Relaxed structures: Fm-3m CsF(100) on Fd-3m Si(100)

8 cells of CsF(100) on 9 of Si(100), with [010] along [011]; the film is strained by −3.2% and −3.2% in the plane and +1.7% along its normal. The learned potential PET-MAD placed the film on the substrate, for up to three pairs of terminations. DFT then relaxed up to 6 Å on each side of the interface, with the rest of the substrate held and the rest of the film rigid, and the same atoms of each slab alone.

The interface (56 Cs, 56 F, 18 H and 153 Si atoms), relaxed in r2SCAN+rVV10:
283
Lattice="11.5209 0 0 0 11.5209 0 0 0 60.48" pbc="T T F"
H 1.923 1.66 7.828
H 5.763 1.66 7.828
H 9.603 1.66 7.828
H 1.923 5.5 7.828
H 5.763 5.5 7.828
H 9.603 5.5 7.828
H 1.923 9.34 7.828
H 5.763 9.34 7.828
H 9.603 9.34 7.828
H 1.915 3.691 8.978
H 5.755 3.691 8.978
H 9.595 3.691 8.978
H 1.915 7.531 8.978
H 5.755 7.531 8.978
H 9.595 7.531 8.978
H 1.915 11.371 8.978
H 5.755 11.371 8.978
H 9.595 11.371 8.978
Si 1.92 2.223 9.202
Si 5.76 2.223 9.202
Si 9.6 2.223 9.202
Si 1.92 6.063 9.202
Si 5.76 6.063 9.202
Si 9.6 6.063 9.202
Si 1.92 9.904 9.202
Si 5.76 9.904 9.202
Si 9.6 9.904 9.202
Si 3.839 1.896 10.493
Si 7.679 1.896 10.493
Si 11.52 1.896 10.493
Si 3.839 5.736 10.493
Si 7.679 5.736 10.493
Si 11.52 5.736 10.493
Si 3.839 9.576 10.493
Si 7.679 9.576 10.493
Si 11.52 9.576 10.493
Si 0 3.818 11.849
Si 3.841 3.818 11.849
Si 7.681 3.818 11.849
Si 0 7.658 11.849
Si 3.841 7.658 11.849
Si 7.681 7.658 11.849
Si 0 11.498 11.849
Si 3.841 11.498 11.849
Si 7.681 11.498 11.849
Si 1.92 0.002 13.205
Si 5.76 0.002 13.205
Si 9.6 0.002 13.205
Si 1.92 3.842 13.205
Si 5.76 3.842 13.205
Si 9.6 3.842 13.205
Si 1.92 7.683 13.205
Si 5.76 7.683 13.205
Si 9.6 7.683 13.205
Si 1.92 1.92 14.56
Si 5.76 1.92 14.56
Si 9.601 1.92 14.56
Si 1.92 5.76 14.56
Si 5.76 5.76 14.56
Si 9.601 5.76 14.56
Si 1.92 9.601 14.56
Si 5.76 9.601 14.56
Si 9.601 9.601 14.56
Si 0 1.92 15.918
Si 3.84 1.92 15.918
Si 7.681 1.92 15.918
Si 0 5.76 15.918
Si 3.84 5.76 15.918
Si 7.681 5.76 15.918
Si 0 9.601 15.918
Si 3.84 9.601 15.918
Si 7.681 9.601 15.918
Si 0 0 17.276
Si 3.84 0 17.276
Si 7.681 0 17.276
Si 0 3.84 17.276
Si 3.84 3.84 17.276
Si 7.681 3.84 17.276
Si 0 7.681 17.276
Si 3.84 7.681 17.276
Si 7.681 7.681 17.276
Si 1.92 0 18.633
Si 5.76 0 18.633
Si 9.601 0 18.633
Si 1.92 3.84 18.633
Si 5.76 3.84 18.633
Si 9.601 3.84 18.633
Si 1.92 7.681 18.633
Si 5.76 7.681 18.633
Si 9.601 7.681 18.633
Si 1.92 1.92 19.991
Si 5.76 1.92 19.991
Si 9.601 1.92 19.991
Si 1.92 5.76 19.991
Si 5.76 5.76 19.991
Si 9.601 5.76 19.991
Si 1.92 9.601 19.991
Si 5.76 9.601 19.991
Si 9.601 9.601 19.991
Si 0 1.92 21.349
Si 3.84 1.92 21.349
Si 7.681 1.92 21.349
Si 0 5.76 21.349
Si 3.84 5.76 21.349
Si 7.681 5.76 21.349
Si 0 9.601 21.349
Si 3.84 9.601 21.349
Si 7.681 9.601 21.349
Si 0 0 22.706
Si 3.84 0 22.706
Si 7.681 0 22.706
Si 0 3.84 22.706
Si 3.84 3.84 22.706
Si 7.681 3.84 22.706
Si 0 7.681 22.706
Si 3.84 7.681 22.706
Si 7.681 7.681 22.706
Si 1.92 0 24.064
Si 5.76 0 24.064
Si 9.601 0 24.064
Si 1.92 3.84 24.064
Si 5.76 3.84 24.064
Si 9.601 3.84 24.064
Si 1.92 7.681 24.064
Si 5.76 7.681 24.064
Si 9.601 7.681 24.064
Si 1.92 1.92 25.422
Si 5.76 1.92 25.422
Si 9.601 1.92 25.422
Si 1.92 5.76 25.422
Si 5.76 5.76 25.422
Si 9.601 5.76 25.422
Si 1.92 9.601 25.422
Si 5.76 9.601 25.422
Si 9.601 9.601 25.422
Si 7.69 5.758 26.726
Si 3.838 1.871 26.777
Si 11.517 1.923 26.811
Si 7.677 1.972 26.757
Si 3.846 5.757 26.823
Si 11.513 5.761 26.819
Si 7.679 9.537 26.762
Si 3.839 9.649 26.775
Si 11.516 9.585 26.811
Si 7.651 11.516 28.001
Si 7.639 3.904 28.132
Si 7.658 7.603 28.148
Si 3.868 7.755 28.142
Si 3.917 -0.001 28.24
Si 3.866 3.761 28.154
Si 11.482 3.837 28.199
Si 11.476 7.676 28.213
Si 0.002 11.513 28.172
Si 5.909 0.002 29.544
Si 5.772 7.726 29.549
Si 9.547 11.504 29.473
Si 1.898 -0.001 29.573
Si 1.886 3.729 29.563
Si 5.771 3.76 29.567
Si 9.544 3.95 29.558
Si 9.554 7.517 29.602
Si 1.891 7.793 29.56
Si 8.545 1.946 30.214
Si 2.829 5.763 30.241
Si 8.56 9.536 30.239
Si 5.083 5.748 30.607
Si 2.842 9.636 30.637
Si 2.795 1.882 30.678
Si 6.33 1.895 30.918
Si 6.322 9.599 30.867
Si 8.886 5.703 31.031
F 10.077 5.644 32.234
Cs 1.284 5.104 33.909
Cs 9.832 2.17 34
Cs 4.121 8.019 33.979
Cs 1.248 10.857 34.011
Cs 6.8 5.09 34.114
Cs 9.803 8.142 34.051
F 1.169 2.249 34.195
Cs 4.137 2.185 34.205
F 1.157 7.948 34.237
F 9.855 10.935 34.245
Cs 6.91 10.903 34.294
F 4.028 5.105 34.357
F 7.007 7.931 34.417
F 4.048 10.853 34.441
F 7.07 2.292 34.509
F 9.834 2.225 37.014
F 1.092 5.044 36.962
F 9.817 7.9 37.048
Cs 1.192 2.162 37.143
F 6.955 5.055 37.138
Cs 1.194 7.935 37.146
F 1.152 10.813 37.121
F 4.057 2.177 37.236
Cs 4.02 5.062 37.23
F 4.05 7.92 37.176
Cs 9.823 10.825 37.2
Cs 6.934 2.172 37.314
Cs 9.798 5.059 37.298
Cs 6.909 7.937 37.258
Cs 4.036 10.795 37.279
F 6.947 10.813 37.272
F 1.162 2.159 40.241
Cs 4.042 2.159 40.241
F 6.923 2.159 40.241
Cs 9.803 2.159 40.241
Cs 1.162 5.039 40.241
F 4.042 5.039 40.241
Cs 6.923 5.039 40.241
F 9.803 5.039 40.241
F 1.162 7.92 40.241
Cs 4.042 7.92 40.241
F 6.923 7.92 40.241
Cs 9.803 7.92 40.241
Cs 1.162 10.8 40.241
F 4.042 10.8 40.241
Cs 6.923 10.8 40.241
F 9.803 10.8 40.241
Cs 1.162 2.159 43.266
F 4.042 2.159 43.266
Cs 6.923 2.159 43.266
F 9.803 2.159 43.266
F 1.162 5.039 43.266
Cs 4.042 5.039 43.266
F 6.923 5.039 43.266
Cs 9.803 5.039 43.266
Cs 1.162 7.92 43.266
F 4.042 7.92 43.266
Cs 6.923 7.92 43.266
F 9.803 7.92 43.266
F 1.162 10.8 43.266
Cs 4.042 10.8 43.266
F 6.923 10.8 43.266
Cs 9.803 10.8 43.266
F 1.162 2.159 46.291
Cs 4.042 2.159 46.291
F 6.923 2.159 46.291
Cs 9.803 2.159 46.291
Cs 1.162 5.039 46.291
F 4.042 5.039 46.291
Cs 6.923 5.039 46.291
F 9.803 5.039 46.291
F 1.162 7.92 46.291
Cs 4.042 7.92 46.291
F 6.923 7.92 46.291
Cs 9.803 7.92 46.291
Cs 1.162 10.8 46.291
F 4.042 10.8 46.291
Cs 6.923 10.8 46.291
F 9.803 10.8 46.291
Cs 1.167 2.166 49.327
Cs 6.927 2.166 49.327
Cs 4.047 5.046 49.327
Cs 9.807 5.046 49.327
Cs 1.167 7.926 49.327
Cs 6.927 7.926 49.327
Cs 4.047 10.806 49.327
Cs 9.807 10.806 49.327
F 4.045 2.17 49.43
F 9.806 2.17 49.43
F 1.165 5.05 49.43
F 6.926 5.05 49.43
F 4.045 7.93 49.43
F 9.806 7.93 49.43
F 1.165 10.81 49.43
F 6.926 10.81 49.43
F 1.159 2.162 52.271
F 6.919 2.162 52.271
F 4.039 5.043 52.271
F 9.799 5.043 52.271
F 1.159 7.923 52.271
F 6.919 7.923 52.271
F 4.039 10.803 52.271
F 9.799 10.803 52.271
Cs 4.041 2.162 52.417
Cs 9.802 2.162 52.417
Cs 1.161 5.042 52.417
Cs 6.922 5.042 52.417
Cs 4.041 7.922 52.417
Cs 9.802 7.922 52.417
Cs 1.161 10.802 52.417
Cs 6.922 10.802 52.417

The strained slab of Fm-3m CsF(100) alone (56 Cs and 56 F atoms), relaxed in r2SCAN+rVV10:
112
Lattice="11.5209 0 0 0 11.5209 0 0 0 32" pbc="T T F"
Cs 3.962 1.979 6.85
Cs 9.723 1.979 6.85
Cs 1.082 4.859 6.85
Cs 6.842 4.859 6.85
Cs 3.962 7.74 6.85
Cs 9.723 7.74 6.85
Cs 1.082 10.62 6.85
Cs 6.842 10.62 6.85
F 1.08 1.98 6.997
F 6.84 1.98 6.997
F 3.96 4.86 6.997
F 9.72 4.86 6.997
F 1.08 7.74 6.997
F 6.84 7.74 6.997
F 3.96 10.62 6.997
F 9.72 10.62 6.997
F 3.957 1.98 9.841
F 9.718 1.98 9.841
F 1.077 4.86 9.841
F 6.838 4.86 9.841
F 3.957 7.74 9.841
F 9.718 7.74 9.841
F 1.077 10.62 9.841
F 6.838 10.62 9.841
Cs 1.081 1.977 9.939
Cs 6.842 1.977 9.939
Cs 3.962 4.857 9.939
Cs 9.722 4.857 9.939
Cs 1.081 7.738 9.939
Cs 6.842 7.738 9.939
Cs 3.962 10.618 9.939
Cs 9.722 10.618 9.939
F 1.083 1.975 12.974
Cs 3.963 1.975 12.974
F 6.843 1.975 12.974
Cs 9.724 1.975 12.974
Cs 1.083 4.856 12.974
F 3.963 4.856 12.974
Cs 6.843 4.856 12.974
F 9.724 4.856 12.974
F 1.083 7.736 12.974
Cs 3.963 7.736 12.974
F 6.843 7.736 12.974
Cs 9.724 7.736 12.974
Cs 1.083 10.616 12.974
F 3.963 10.616 12.974
Cs 6.843 10.616 12.974
F 9.724 10.616 12.974
Cs 1.083 1.975 15.999
F 3.963 1.975 15.999
Cs 6.843 1.975 15.999
F 9.724 1.975 15.999
F 1.083 4.856 15.999
Cs 3.963 4.856 15.999
F 6.843 4.856 15.999
Cs 9.724 4.856 15.999
Cs 1.083 7.736 15.999
F 3.963 7.736 15.999
Cs 6.843 7.736 15.999
F 9.724 7.736 15.999
F 1.083 10.616 15.999
Cs 3.963 10.616 15.999
F 6.843 10.616 15.999
Cs 9.724 10.616 15.999
F 1.083 1.975 19.024
Cs 3.963 1.975 19.024
F 6.843 1.975 19.024
Cs 9.724 1.975 19.024
Cs 1.083 4.856 19.024
F 3.963 4.856 19.024
Cs 6.843 4.856 19.024
F 9.724 4.856 19.024
F 1.083 7.736 19.024
Cs 3.963 7.736 19.024
F 6.843 7.736 19.024
Cs 9.724 7.736 19.024
Cs 1.083 10.616 19.024
F 3.963 10.616 19.024
Cs 6.843 10.616 19.024
F 9.724 10.616 19.024
Cs 1.087 1.982 22.06
Cs 6.848 1.982 22.06
Cs 3.968 4.862 22.06
Cs 9.728 4.862 22.06
Cs 1.087 7.742 22.06
Cs 6.848 7.742 22.06
Cs 3.968 10.623 22.06
Cs 9.728 10.623 22.06
F 3.966 1.986 22.163
F 9.726 1.986 22.163
F 1.086 4.866 22.163
F 6.846 4.866 22.163
F 3.966 7.746 22.163
F 9.726 7.746 22.163
F 1.086 10.627 22.163
F 6.846 10.627 22.163
F 1.079 1.979 25.004
F 6.84 1.979 25.004
F 3.96 4.859 25.004
F 9.72 4.859 25.004
F 1.079 7.739 25.004
F 6.84 7.739 25.004
F 3.96 10.619 25.004
F 9.72 10.619 25.004
Cs 3.962 1.978 25.15
Cs 9.723 1.978 25.15
Cs 1.082 4.858 25.15
Cs 6.842 4.858 25.15
Cs 3.962 7.738 25.15
Cs 9.723 7.738 25.15
Cs 1.082 10.618 25.15
Cs 6.842 10.618 25.15
